Relaxed structures: amorphous SiO2/HfO2 with an oxide layer of 75% Dy and 25% Te

Each slab has the added oxide between SiO2 below and HfO2 above. Learned potentials melted, quenched and relaxed it. DFT then relaxed only its middle, for up to 12 steps.

A slab (Dy6Hf24O109Si24Te2), relaxed in r2SCAN:
165
Lattice="10.5 0 0 0 10.5 0 0 0 29" pbc="T T F"
O 1.002 2.716 5.19
O 2.278 7.878 5.212
O 2.104 0.169 5.253
O 9.487 4.816 5.307
O 1.642 5.239 5.319
O 3.65 2.209 5.455
O 10.461 9.365 5.514
Si 0.465 4.179 5.732
Si 2.14 1.703 5.805
Si 1.547 9.244 5.794
O 4.192 6.049 5.897
Si 2.596 6.413 5.917
O 9.032 7.354 5.898
O 7.857 9.764 5.861
O 6.905 5.936 5.955
O 5.622 3.816 6.054
O 6.033 1.217 6.227
Si 8.516 5.862 6.168
Si 9.152 8.893 6.326
Si 4.952 2.414 6.403
Si 5.515 5.344 6.57
Si 6.982 0.121 6.929
O 0.287 3.91 7.322
O 2.01 1.713 7.441
O 1.738 9.137 7.397
O 2.138 6.531 7.472
O 8.753 5.523 7.732
O 6.092 9.52 7.759
O 8.085 0.843 7.912
O 4.447 2.524 7.953
O 9.304 9.105 7.961
O 5.449 5.414 8.206
O 3.814 0.083 8.321
Si 2.284 7.912 8.294
Si 9.769 4.477 8.422
Si 3.244 1.565 8.483
O 3.886 8.082 8.543
Si 4.805 9.402 8.73
Si 8.939 10.366 8.898
O 0.122 5.503 9.423
O 8.917 3.625 9.501
O 10.071 0.768 9.626
O 1.458 7.795 9.63
Si 5.592 4.994 9.773
O 2.724 1.814 9.984
O 8.066 9.681 10.093
O 5.774 3.384 10.208
O 6.803 5.843 10.332
O 5.332 9.238 10.286
O 4.134 5.271 10.444
Si 0.681 6.631 10.441
Si 9.09 3.904 11.133
O 3.051 9.915 11.057
Si 10.217 1.267 11.175
O 6.512 1.019 11.27
Si 2.615 0.936 11.358
O 10.289 2.851 11.441
O 1.77 5.886 11.396
O 10.225 7.568 11.377
Si 6.316 2.61 11.511
Dy 7.995 7.142 11.507
Si 7.655 10.38 11.512
Si 3.362 5.989 11.637
Si 4.3 9.037 11.569
O 3.832 7.514 11.706
O 1.063 0.695 11.81
O 9.246 5.307 11.833
O 7.737 3.344 11.889
O 8.984 0.666 12.04
O 7.356 9.185 12.502
O 3.373 1.591 12.56
O 5.688 2.815 13
O 4.827 9.474 13.027
O 3.625 5.324 13.088
O 6.591 6.419 13.063
Te 0.224 7.178 13.593
Hf 6.756 4.554 13.697
O 8.961 7.602 13.825
O 1.198 8.937 13.86
Dy 4.636 0.958 14.121
Dy 6.417 8.261 14.317
Te 0.717 0.158 14.536
Si 3.751 5.171 14.679
O 8.222 4.329 14.835
O 5.277 4.785 15.053
O 2.373 0.884 15.162
O 2.581 4.184 15.26
O 0.218 6.552 15.486
O 3.569 6.532 15.591
O 4.686 2.313 15.793
O 5.462 9.802 15.792
O 6.936 6.892 15.894
O 0.041 9.918 16.092
Dy 8.737 5.811 16.28
Hf 2.942 2.586 16.491
Dy 1.833 6.142 16.844
Dy 5.375 6.082 17.169
O 4.059 4.093 17.669
O 1.617 4.091 17.795
O 9.416 4.259 17.763
O 6.714 4.405 17.826
Hf 5.434 9.982 17.765
O 6.733 1.075 17.88
O 4.124 1.201 17.881
O 1.573 1.28 17.872
O 1.336 8.128 17.882
O 9.538 1.128 18.071
O 6.088 8.106 18.077
Hf 0.233 9.91 18.115
Hf 5.508 2.762 18.257
Hf 0.042 2.816 18.491
O 3.546 6.448 18.538
O 8.669 6.521 18.536
O 9.058 9.408 19.061
O 3.811 9.57 19.09
Hf 8.034 4.631 19.346
Hf 2.82 4.466 19.446
Hf 7.572 7.943 19.418
Hf 2.866 1.003 19.481
Hf 8.028 0.985 19.454
Hf 2.559 7.958 19.458
O 4.017 2.776 19.791
O 6.701 2.743 19.891
O 9.159 2.857 19.896
O 1.375 9.897 19.882
O 6.661 9.901 19.909
O 1.48 2.803 19.986
O 1.556 6.157 19.985
O 6.656 6.17 20.005
O 2.617 1.022 21.587
O 7.864 1.018 21.576
O 2.62 4.52 21.594
O 7.867 4.525 21.578
O 2.617 8.015 21.587
O 7.866 8.017 21.582
O 0.093 1.021 21.777
O 5.337 1.011 21.776
O 0.094 4.517 21.781
O 5.343 4.514 21.785
O 0.092 8.019 21.776
O 5.341 8.011 21.782
Hf 1.211 2.769 22.076
Hf 6.454 2.763 22.059
Hf 1.212 6.268 22.073
Hf 6.46 6.264 22.07
Hf 1.209 9.768 22.067
Hf 6.455 9.764 22.065
Hf 3.873 1.01 23.172
Hf 9.12 1.018 23.161
Hf 3.876 4.511 23.177
Hf 9.121 4.517 23.164
Hf 3.873 8.01 23.173
Hf 9.124 8.018 23.164
O 7.829 2.77 23.527
O 2.581 6.27 23.549
O 7.831 6.269 23.543
O 2.582 9.767 23.539
O 7.829 9.774 23.534
O 2.581 2.763 23.551
O 5.025 2.757 23.595
O 10.269 2.767 23.597
O 5.025 6.26 23.6
O 10.27 6.27 23.591
O 5.024 9.76 23.598
O 10.27 9.768 23.59

A slab (Dy6Hf24O109Si24Te2), relaxed in r2SCAN:
165
Lattice="10.5 0 0 0 10.5 0 0 0 30" pbc="T T F"
O 3.56 4.599 5.461
O 1.228 3.155 5.663
O 6.222 5.467 5.715
O 5.62 2.829 5.787
O 1.014 5.761 5.814
O 0.452 0.403 6.058
Si 5.069 4.354 6.107
Si 2.032 4.522 6.112
O 8.871 6.285 6.128
O 6.392 0.08 6.172
O 6.923 8.059 6.236
O 0.21 8.219 6.318
Si 7.275 6.494 6.47
Si 0.953 1.858 6.624
Si 10.4 6.647 6.615
Si 6.131 1.59 6.739
Si 10.399 9.663 6.991
Si 7.186 9.444 7.051
O 2.431 1.623 7.234
O 8.786 9.761 7.161
O 7.603 1.926 7.298
O 10.278 2.245 7.679
O 4.848 4.446 7.714
O 2.263 4.556 7.724
O 5.017 1.381 7.892
O 8.531 4.134 8.054
O 7.056 6.276 8.061
Si 8.781 2.547 8.186
O 0.083 6.417 8.225
Si 3.51 1.493 8.426
O 0.661 9.747 8.436
O 6.623 9.384 8.586
Si 3.548 4.322 8.683
Si 7.683 5.137 8.992
O 3.064 0.186 9.235
O 3.448 2.837 9.331
O 8.796 8.17 9.272
Si 9.718 6.889 9.535
O 3.59 5.717 9.567
Si 1.741 9.811 9.645
O 9.01 2.05 9.693
O 6.598 4.338 9.924
Si 7.684 9.186 9.886
O 8.71 5.748 10.042
O 2.37 8.31 10.051
O 0.754 0.209 10.636
Si 3.098 6.899 10.599
O 8.612 10.332 10.566
Si 9.76 0.967 10.685
O 0.126 7.083 10.82
O 6.87 8.722 11.216
Si 6.494 4.079 11.547
O 4.334 7.38 11.535
O 2.212 5.969 11.606
O 5.362 2.968 11.901
O 10.484 4.548 11.931
Si 0.641 6.016 11.923
O 9.911 1.881 12.001
O 7.961 3.693 12.082
O 6.047 5.492 12.239
Si 9.482 3.363 12.533
Si 5.143 6.705 12.769
Si 7.199 8.826 12.823
O 8.719 8.286 13.041
O 0.515 6.846 13.301
Te 3.981 3.209 13.368
O 6.095 7.805 13.501
O 6.961 10.268 13.549
O 3.481 1.485 13.861
O 4.127 6.112 13.914
O 9.628 3.351 14.107
Si 9.85 7.677 14.054
O 5.357 3.504 14.569
O 9.132 6.559 15.001
Si 6.632 0.066 15.15
O 10.418 8.741 15.113
O 2.724 4.172 15.321
Te 2.864 6.41 15.333
O 3.386 8.274 15.407
Dy 2.914 0.082 15.497
O 5.078 10.241 15.541
Dy 9.178 4.545 15.717
O 7.116 1.428 15.836
O 7.318 9.316 15.943
O 1.142 1.417 16.332
Dy 5.871 3.008 16.576
Dy 8.917 8.142 16.631
Dy 5.419 8.213 16.593
Hf 2.063 3.081 16.803
O 4.091 6.142 16.759
O 3.839 1.917 16.899
O 7.171 6.873 16.888
O 0.36 4.541 17.08
O 7.68 4.239 17.206
O 2.627 9.963 17.805
Dy 0.485 0.467 18.34
O 9.01 9.523 18.389
O 5.715 9.769 18.434
O 2.399 4.413 18.517
O 5.492 4.503 18.515
Hf 7.21 5.739 18.503
O 9.341 6.731 18.497
O 9.075 1.696 18.58
O 5.879 1.821 18.626
O 2.161 7.002 18.637
Hf 3.973 0.659 18.679
O 2.141 1.867 18.741
Hf 0.605 5.679 18.75
O 5.49 7.116 18.703
Hf 7.469 0.412 18.92
Hf 3.918 5.756 18.953
O 0.301 4.205 20.04
O 7.596 4.182 20.021
O 0.527 9.397 19.969
Hf 9.207 8.224 20.089
Hf 9.195 2.891 20.181
Hf 2.201 3.129 20.228
Hf 5.736 3.181 20.153
Hf 2.203 8.367 20.158
Hf 5.659 8.462 20.168
O 3.862 9.55 20.193
O 7.463 6.972 20.444
O 7.458 9.511 20.381
O 3.985 1.751 20.519
O 3.96 4.294 20.477
O 0.42 1.733 20.644
O 7.445 1.66 20.626
O 0.417 6.923 20.604
O 3.903 6.992 20.637
O 2.183 2.847 22.258
O 5.686 2.85 22.255
O 9.177 2.853 22.259
O 2.199 8.096 22.251
O 5.692 8.099 22.251
O 9.185 8.101 22.257
O 2.188 0.321 22.447
O 5.692 0.324 22.446
O 9.19 0.323 22.449
O 2.191 5.569 22.45
O 5.691 5.571 22.453
O 9.191 5.575 22.46
Hf 0.439 1.437 22.74
Hf 3.939 1.438 22.735
Hf 7.439 1.442 22.738
Hf 0.444 6.684 22.74
Hf 3.943 6.687 22.737
Hf 7.44 6.69 22.743
Hf 2.189 4.101 23.843
Hf 5.688 4.101 23.843
Hf 9.187 4.102 23.847
Hf 2.193 9.349 23.836
Hf 5.692 9.352 23.835
Hf 9.191 9.353 23.84
O 0.433 2.805 24.213
O 3.938 2.807 24.21
O 7.432 2.808 24.216
O 0.448 8.055 24.207
O 3.947 8.058 24.208
O 7.437 8.06 24.215
O 3.941 0 24.26
O 7.443 0.002 24.263
O 0.443 5.247 24.273
O 3.937 5.25 24.268
O 7.438 5.252 24.272
O 0.441 10.496 24.266

A slab (Dy6Hf24O109Si24Te2), relaxed in r2SCAN:
165
Lattice="10.5 0 0 0 10.5 0 0 0 29" pbc="T T F"
O 8.038 7.598 5.04
O 1.297 8.131 5.125
O 9.515 9.741 5.063
O 1.614 5.299 5.243
O 1.598 0.231 5.29
O 8.597 4.931 5.425
O 2.584 2.646 5.539
O 6.602 9.758 5.519
Si 0.568 9.525 5.623
Si 8.099 9.102 5.67
O 4.185 0.449 6.001
O 0.085 3.268 6.037
Si 1.607 3.85 6.047
Si 8.619 6.443 6.004
Si 1.216 6.733 5.966
Si 2.69 1.112 6.122
O 10.165 6.702 6.405
Si 9.147 3.828 6.501
O 7.977 2.748 6.667
Si 5.559 10.349 6.659
O 0.426 9.484 7.249
O 2.138 6.81 7.301
O 8.351 9.051 7.282
O 6.371 1.012 7.406
O 7.773 6.522 7.377
O 2.039 4.202 7.566
O 2.243 1.185 7.692
O 9.152 0.88 7.867
Si 7.746 1.691 7.862
O 5.19 9.317 7.89
O 9.245 4.48 8.009
Si 9.56 9.828 8.037
Si 2.451 5.575 8.314
O 6.657 4.666 8.636
Si 8.066 5.465 8.557
O 4.051 5.562 8.559
O 4.204 3.02 8.689
Si 3.129 1.799 8.981
Si 5.041 4.401 9.138
O 4.162 0.645 9.391
O 7.638 2.067 9.44
O 9.254 9.142 9.435
Si 5.14 9.925 9.418
O 1.906 5.521 9.826
O 8.506 6.396 9.816
O 0.412 7.431 10.07
O 2.093 1.849 10.239
Si 9.37 7.708 10.181
O 6.526 10.373 10.246
O 4.623 8.867 10.523
O 5.027 4.306 10.748
Si 7.471 1.146 10.773
Si 1.452 6.577 10.975
O 0.553 10.193 10.987
O 5.945 6.694 11.245
O 2.555 7.682 11.414
O 8.664 0.387 11.542
Si 1.64 0.84 11.473
O 8.934 8.316 11.649
Si 3.511 8.895 11.761
O 6.941 2.166 11.895
Si 5.615 5.294 11.914
Si 9.796 9.787 11.945
O 2.941 10.398 11.851
Dy 6.541 8.517 12.008
O 9.345 3.434 12.234
O 0.818 5.98 12.282
O 7.029 4.695 12.44
O 1.021 1.57 12.733
Si 7.785 3.326 12.697
O 4.392 8.668 13.101
O 4.604 5.418 13.174
Te 0.348 4.04 13.346
O 10.245 9.505 13.454
O 6.648 10.096 13.61
O 6.611 7.571 14.046
O 9.841 5.404 14.188
O 7.788 3.025 14.28
Hf 4.532 6.901 14.473
Dy 0.509 0.719 14.81
O 2.642 7.214 14.791
Dy 0.559 7.482 14.812
Dy 4.536 0.214 14.869
O 2.568 0.555 15.035
O 0.001 2.988 14.994
Te 7.47 9.116 15.008
O 8.404 0.521 15.21
Si 7.517 1.865 15.433
O 5.91 1.723 15.569
Dy 9.034 4.48 16.075
O 0.41 9.298 16.136
O 5.888 9.317 16.096
O 5.171 6.437 16.257
O 10.37 6.326 16.552
O 7.996 2.636 16.741
O 4.667 0.567 17.827
O 7.529 4.828 17.801
Dy 5.967 2.38 17.935
O 1.987 0.811 18.04
O 10.029 0.877 18.012
O 10.027 4.085 18.013
O 4.819 4.217 17.988
Hf 5.875 5.93 18.015
Hf 0.736 9.643 18.047
O 7.305 0.497 18.063
O 2.021 4.176 18.087
O 1.724 7.714 18.105
O 7.009 7.748 18.076
Hf 0.762 5.84 18.251
Hf 6.002 9.559 18.253
Hf 0.717 2.47 18.542
O 9.621 9.196 19.214
O 4.391 6.25 19.386
Hf 3.392 0.689 19.486
Hf 8.619 0.749 19.517
Hf 3.462 4.196 19.51
Hf 8.523 4.245 19.532
O 9.685 6.153 19.474
O 4.417 9.221 19.485
Hf 3.042 7.731 19.65
Hf 8.331 7.679 19.631
O 4.441 2.396 19.698
O 7.279 2.549 19.844
O 9.768 2.498 19.934
O 1.903 9.537 20.005
O 1.989 2.469 20.072
O 1.939 5.935 20.059
O 7.159 5.917 20.066
O 7.177 9.476 20.069
O 3.105 0.725 21.686
O 8.355 0.725 21.69
O 3.102 4.225 21.688
O 8.355 4.225 21.692
O 3.105 7.725 21.685
O 8.357 7.724 21.691
O 0.576 0.725 21.879
O 5.827 0.725 21.883
O 0.575 4.226 21.883
O 5.825 4.223 21.882
O 0.576 7.726 21.882
O 5.829 7.724 21.881
Hf 1.691 2.476 22.169
Hf 6.942 2.475 22.175
Hf 1.69 5.977 22.169
Hf 6.942 5.973 22.173
Hf 1.692 9.475 22.167
Hf 6.943 9.475 22.172
Hf 4.355 0.723 23.272
Hf 9.608 0.724 23.273
Hf 4.354 4.223 23.273
Hf 9.605 4.224 23.276
Hf 4.355 7.724 23.269
Hf 9.606 7.725 23.275
O 3.06 2.477 23.644
O 8.311 2.477 23.65
O 3.059 5.979 23.643
O 8.309 5.976 23.648
O 3.061 9.478 23.642
O 8.311 9.477 23.648
O 0.253 2.473 23.696
O 5.502 2.474 23.699
O 0.252 5.975 23.697
O 5.5 5.973 23.695
O 0.254 9.475 23.695
O 5.502 9.473 23.695

A slab (Dy6Hf24O109Si24Te2), relaxed in r2SCAN:
165
Lattice="10.5 0 0 0 10.5 0 0 0 29" pbc="T T F"
O 3.55 8.438 5.022
O 6.117 7.909 5.084
O 0.806 8.001 5.217
O 8.722 7.001 5.255
O 2.307 5.9 5.463
Si 2.321 7.546 5.644
O 5.354 0.035 5.681
O 6.654 5.325 5.725
Si 4.986 8.916 5.709
Si 7.18 6.887 5.814
O 6.625 2.439 6.086
Si 10.06 7.42 6.121
Si 6.469 0.862 6.606
O 7.717 10.283 6.55
O 0.992 3.598 6.657
Si 6.401 3.985 6.667
Si 1.484 5.181 6.712
O 0.138 6.085 6.882
O 4.889 4.062 7.237
O 9.618 8.591 7.173
O 7.299 7.582 7.3
O 2.421 7.739 7.259
O 4.834 8.659 7.315
Si 8.091 9.01 7.537
O 7.447 4.266 7.866
O 2.571 5.163 7.938
Si 1.266 2.675 7.992
O 0.709 1.144 8.105
Si 3.432 8.661 8.109
O 2.777 10.134 8.102
O 6.251 1.048 8.231
O 2.889 2.609 8.183
Si 3.678 4.028 8.303
O 7.918 9.58 9.028
O 8.865 2.582 9.067
Si 1.566 0.183 9.23
Si 8.087 3.98 9.289
Si 6.746 0.115 9.496
O 0.71 3.272 9.456
O 0.905 9.135 9.513
O 3.232 7.926 9.594
O 4.381 4.368 9.683
O 8.941 5.212 9.902
O 0.853 6.487 9.993
Si 10.107 2.24 10.127
Si 1.712 7.86 10.146
O 5.599 9.674 10.129
O 2.677 0.728 10.352
O 0.225 0.787 10.4
O 6.888 3.544 10.51
O 7.34 1.009 10.688
Si 5.177 3.807 10.943
Si 10.057 5.966 10.856
O 4.609 2.354 11.306
O 9.252 2.624 11.494
O 9.408 7.341 11.531
Si 7.656 2.307 11.576
Si 3.44 1.196 11.698
Si 5.42 9.302 11.718
O 1.476 8.276 11.762
Te 10.171 9.127 11.848
O 5.248 5.032 11.927
O 4.939 7.769 11.855
O 0.017 4.996 12.058
O 4.299 10.372 12.219
O 6.895 9.48 12.456
Si 4.727 6.388 12.71
O 2.562 1.772 12.899
O 7.023 2.385 12.992
O 3.213 6.171 13.199
O 8.27 4.676 13.604
Si 9.888 4.7 13.575
O 0.125 9.221 13.664
O 5.689 6.427 13.989
Si 7.255 9.756 14.05
O 10.313 3.27 14.244
Dy 1.435 7.282 14.197
O 8.354 0.466 14.394
O 10.2 6.014 14.468
Te 4.902 1.643 14.577
O 8.111 8.557 14.721
O 5.806 9.954 14.673
Dy 1.877 2.493 14.916
Dy 8.052 2.826 14.921
O 4.085 3.31 14.991
Dy 7.66 6.365 14.994
O 3.518 0.727 15.458
Dy 4.156 5.588 15.496
O 3.037 7.555 15.483
Hf 9.691 9.904 15.651
O 1.976 4.566 15.783
O 6.926 4.486 15.942
O 6.24 1.696 15.994
Dy 4.381 9.079 16.045
O 0.67 0.748 16.14
O 0.006 8.135 16.052
O 5.827 7.328 16.417
O 8.335 6.438 17.281
O 8.56 10.231 17.345
O 8.242 2.608 17.553
O 3.655 5.684 17.604
Hf 1.91 4.548 17.739
O 3.151 9.782 17.749
O 2.66 2.444 17.759
O 5.912 9.681 17.772
Hf 6.741 1.122 17.945
Hf 7.154 4.466 17.935
Hf 10.122 7.395 17.856
Hf 1.654 0.582 17.99
Hf 6.786 7.733 18.095
O 0.211 3.658 18.24
O 5.699 3.106 18.319
O 0.988 6.216 18.298
O 0.458 9.229 18.412
O 6.057 5.891 18.756
O 0.161 1.098 19.285
Hf 4.018 2.557 19.314
Hf 9.412 2.764 19.281
O 8.536 8.136 19.295
Hf 9.382 9.998 19.332
O 5.333 0.957 19.424
Hf 4.146 6.366 19.399
Hf 4.317 9.662 19.376
O 5.486 8.022 19.623
O 8.025 1.015 19.704
O 8.151 4.281 19.734
O 3.106 4.418 19.748
O 2.844 0.854 19.809
O 2.995 7.961 19.82
O 4.096 9.692 21.447
O 4.093 2.702 21.453
O 9.342 2.7 21.452
O 4.093 6.191 21.452
O 9.342 6.197 21.451
O 9.348 9.694 21.451
O 1.563 2.695 21.642
O 6.813 2.697 21.646
O 1.564 6.194 21.643
O 6.814 6.194 21.648
O 1.568 9.695 21.65
O 6.819 9.693 21.64
Hf 2.679 0.946 21.932
Hf 7.931 0.947 21.928
Hf 2.683 4.446 21.934
Hf 7.932 4.446 21.934
Hf 2.683 7.944 21.93
Hf 7.934 7.944 21.933
Hf 0.094 2.695 23.036
Hf 5.345 2.695 23.038
Hf 0.096 6.194 23.037
Hf 5.345 6.193 23.039
Hf 0.095 9.694 23.039
Hf 5.348 9.692 23.031
O 4.048 0.947 23.403
O 9.296 0.949 23.404
O 4.049 4.452 23.412
O 9.3 4.452 23.409
O 4.052 7.945 23.402
O 9.302 7.947 23.409
O 1.239 0.946 23.461
O 6.489 0.942 23.453
O 1.243 4.442 23.46
O 6.493 4.441 23.463
O 1.244 7.942 23.459
O 6.494 7.946 23.46

A slab (Dy6Hf24O109Si24Te2), relaxed in r2SCAN:
165
Lattice="10.5 0 0 0 10.5 0 0 0 30" pbc="T T F"
O 10.174 3.996 5.492
O 0.719 6.55 5.56
O 10.313 9.225 5.653
O 7.575 3.194 5.794
O 9.475 1.37 5.883
O 2.319 4.42 5.87
O 6.128 1.006 5.97
O 4.923 3.544 6.145
Si 0.816 5 6.124
Si 9.132 2.937 6.2
Si 0.765 8.012 6.263
O 2.261 8.677 6.324
O 4.152 6.164 6.413
Si 10.264 0.127 6.537
Si 6.217 2.586 6.471
O 5.412 8.695 6.547
Si 3.755 4.588 6.643
O 3.888 0.28 6.723
O 1.303 0.606 6.753
Si 5.433 10.312 6.864
Si 2.505 10.096 7.126
Si 4.936 7.294 7.289
O 0.504 5.069 7.722
O 6.242 6.45 7.736
O 9.269 3.171 7.805
O 0.287 7.834 7.808
O 9.679 10.195 8
O 6.409 2.52 8.096
O 3.454 4.271 8.207
O 8.171 8.088 8.158
O 6.099 10.469 8.347
Si 9.75 4.507 8.59
O 4.032 7.667 8.593
Si 9.619 8.668 8.558
O 8.523 5.543 8.716
Si 7.463 6.754 8.729
O 2.544 9.824 8.718
Si 6.594 1.3 9.158
Si 3.907 3.224 9.466
O 2.575 2.288 9.627
Si 3.395 8.71 9.697
O 5.159 2.057 9.95
O 10.198 4.14 10.088
O 7.747 1.075 10.184
O 6.834 7.05 10.183
O 9.947 8.642 10.169
O 4.177 4.328 10.582
O 2.089 8.339 10.602
O 0.916 0.361 10.698
O 4.714 8.7 10.694
Si 2.222 1.303 10.89
Si 0.79 9.249 11.011
Si 5.79 7.629 11.333
O 3.421 0.386 11.36
Si 9.469 4.257 11.542
Si 8.058 1.407 11.794
O 8.508 2.973 11.757
O 8.787 5.653 11.842
O 4.918 6.403 11.977
Si 4.236 4.946 12.089
O 2.156 2.418 12.156
O 9.091 0.317 12.28
Dy 4.719 1.772 12.432
Dy 8.914 7.715 12.434
O 6.779 8.257 12.427
O 2.65 5.061 12.53
O 0.397 8.947 12.526
O 0.201 4.122 12.643
O 6.721 1.191 12.67
Si 1.77 3.777 12.96
O 4.879 3.836 13.031
O 10.323 6.633 13.977
Dy 10.186 0.055 14.053
O 4.607 0.44 14.302
O 1.88 0.556 14.364
O 9.609 2.319 14.474
O 1.729 3.58 14.578
O 9.069 8.697 14.682
Te 6.294 10.196 14.783
Dy 10.157 4.641 14.851
Te 2.821 9.582 15.05
Si 10.274 7.707 15.184
O 1.05 8.75 15.354
O 7.083 1.167 15.618
O 8.109 4.405 15.738
Dy 1.526 1.94 16.164
Hf 8.681 2.225 16.152
O 10.106 0.662 16.346
O 5.527 9.671 16.449
O 10.18 6.747 16.499
O 10.425 3.417 16.73
O 2.897 10.479 16.699
Si 7.311 4.931 17.045
O 6.392 6.244 17.276
O 6.4 3.639 17.42
O 8.556 5.025 18.241
Hf 4.66 10.294 18.186
O 3.627 1.782 18.256
O 8.808 1.921 18.337
O 3.658 8.428 18.313
O 0.993 8.562 18.342
O 1.016 1.755 18.396
O 8.889 8.453 18.407
Dy 10.193 10.348 18.437
O 0.94 5.154 18.499
O 4.026 5.082 18.568
Hf 10.372 6.962 18.557
Hf 5.036 6.979 18.688
Hf 4.986 3.187 18.776
Hf 10.397 3.428 18.768
O 6.03 1.219 18.96
O 6.023 8.922 19.037
Hf 7.707 8.471 19.946
Hf 2.338 8.642 19.923
Hf 2.367 1.58 19.967
Hf 7.659 1.741 19.953
Hf 2.438 5.164 19.969
O 6.498 3.508 20.136
Hf 7.718 5.107 20.099
O 6.503 6.663 20.054
O 1.297 6.891 20.197
O 1.204 10.383 20.167
O 3.765 10.373 20.235
O 1.325 3.395 20.259
O 8.601 10.389 20.293
O 9.067 3.414 20.436
O 9.073 6.769 20.385
O 3.825 6.89 20.43
O 3.816 3.285 20.471
O 2.648 1.619 22.089
O 7.899 1.621 22.093
O 2.639 5.105 22.092
O 7.889 5.106 22.093
O 2.646 8.609 22.091
O 7.899 8.609 22.092
O 5.173 1.615 22.286
O 10.422 1.611 22.284
O 5.165 5.114 22.293
O 10.416 5.108 22.288
O 5.169 8.61 22.287
O 10.423 8.606 22.28
Hf 4.052 3.362 22.578
Hf 9.299 3.358 22.579
Hf 4.052 6.861 22.579
Hf 9.304 6.857 22.576
Hf 4.058 10.364 22.575
Hf 9.309 10.358 22.574
Hf 1.39 1.61 23.671
Hf 6.641 1.614 23.676
Hf 1.385 5.106 23.675
Hf 6.636 5.111 23.679
Hf 1.389 8.606 23.671
Hf 6.639 8.611 23.673
O 2.676 3.36 24.049
O 2.677 6.859 24.046
O 7.929 6.859 24.044
O 2.68 10.362 24.04
O 7.932 10.363 24.04
O 0.235 3.357 24.105
O 5.485 3.362 24.108
O 7.926 3.362 24.055
O 0.237 6.859 24.104
O 5.487 6.865 24.109
O 0.241 10.356 24.099
O 5.492 10.362 24.101
